Relaxed structures from a DFT study of the gas-phase ligand exchange RuCl2(CO)3 + AlH3 → RuHCl(CO)3 + AlH2Cl

They can include metastable forms and fragments. Learned potentials proposed many of the starting structures.

A free molecule (3 C, 2 Cl, 3 O and 1 Ru atoms, singlet), relaxed in ωB97X-D3(BJ):
9
pbc="F F F"
Ru -0.45 0.02 0.336
C 1.367 -0.208 0.444
O 2.486 -0.356 0.568
C -0.246 1.582 -0.787
O -0.132 2.514 -1.419
C -0.589 -1.293 -1.077
O -0.681 -2.084 -1.883
Cl -0.684 1.523 2.072
Cl -1.071 -1.698 1.747

A free molecule (3 C, 1 Cl, 1 H, 3 O and 1 Ru atoms, singlet), relaxed in ωB97X-D3(BJ):
9
pbc="F F F"
Ru 0.211 -0.24 0.03
C 1.193 0.44 -1.529
O 1.703 0.807 -2.47
C -0.072 1.479 0.728
O -0.241 2.525 1.155
C -0.957 -1.089 1.362
O -1.676 -1.595 2.074
Cl 0.913 -2.376 -0.577
H -1.073 0.05 -0.772

The products' complex (1 Al, 3 C, 2 Cl, 3 H, 3 O and 1 Ru atoms, singlet), relaxed in ωB97X-D3(BJ):
13
pbc="F F F"
Ru -0.439 -0.184 -0.015
C -0.576 -1.878 0.775
O -0.629 -2.92 1.232
C -0.899 0.896 1.626
O -1.127 1.494 2.559
C -2.211 -0.27 -0.821
O -3.219 -0.341 -1.336
Cl 0.13 1.86 -1.279
Cl 3.096 1.889 0.632
Al 1.955 0.725 -0.713
H 0.077 -0.995 -1.313
H 2.687 -0.012 -1.884
H 1.154 -0.263 0.537

An intermediate (1 Al, 3 C, 2 Cl, 3 H, 3 O and 1 Ru atoms, singlet), relaxed in ωB97X-D3(BJ):
13
pbc="F F F"
Ru 0.309 -0.003 0.365
C 0.641 0.145 2.311
O 0.825 0.181 3.425
C 2.139 -0.008 -0.107
O 3.231 -0.045 -0.409
C 0.073 1.872 0.041
O -0.07 2.979 -0.164
Cl 0.511 -2.343 0.651
Cl -2.109 -0.252 0.721
Al -1.67 -0.66 -1.43
H 0.088 -0.295 -1.273
H -1.821 -2.161 -1.86
H -2.148 0.591 -2.272

The reactants' complex (1 Al, 3 C, 2 Cl, 3 H, 3 O and 1 Ru atoms, singlet), relaxed in ωB97X-D3(BJ):
13
pbc="F F F"
Ru -0.852 0.854 0.41
C 0.887 1.056 -0.19
O 1.953 1.242 -0.518
C -1.296 2.585 -0.287
O -1.555 3.618 -0.669
C -1.339 -0.116 -1.211
O -1.711 -0.637 -2.141
Cl -0.778 1.876 2.459
Cl -0.603 -1.226 1.513
Al 1.17 -2.258 0.29
H 0.783 -1.687 -1.166
H 0.922 -3.801 0.573
H 2.418 -1.505 0.938
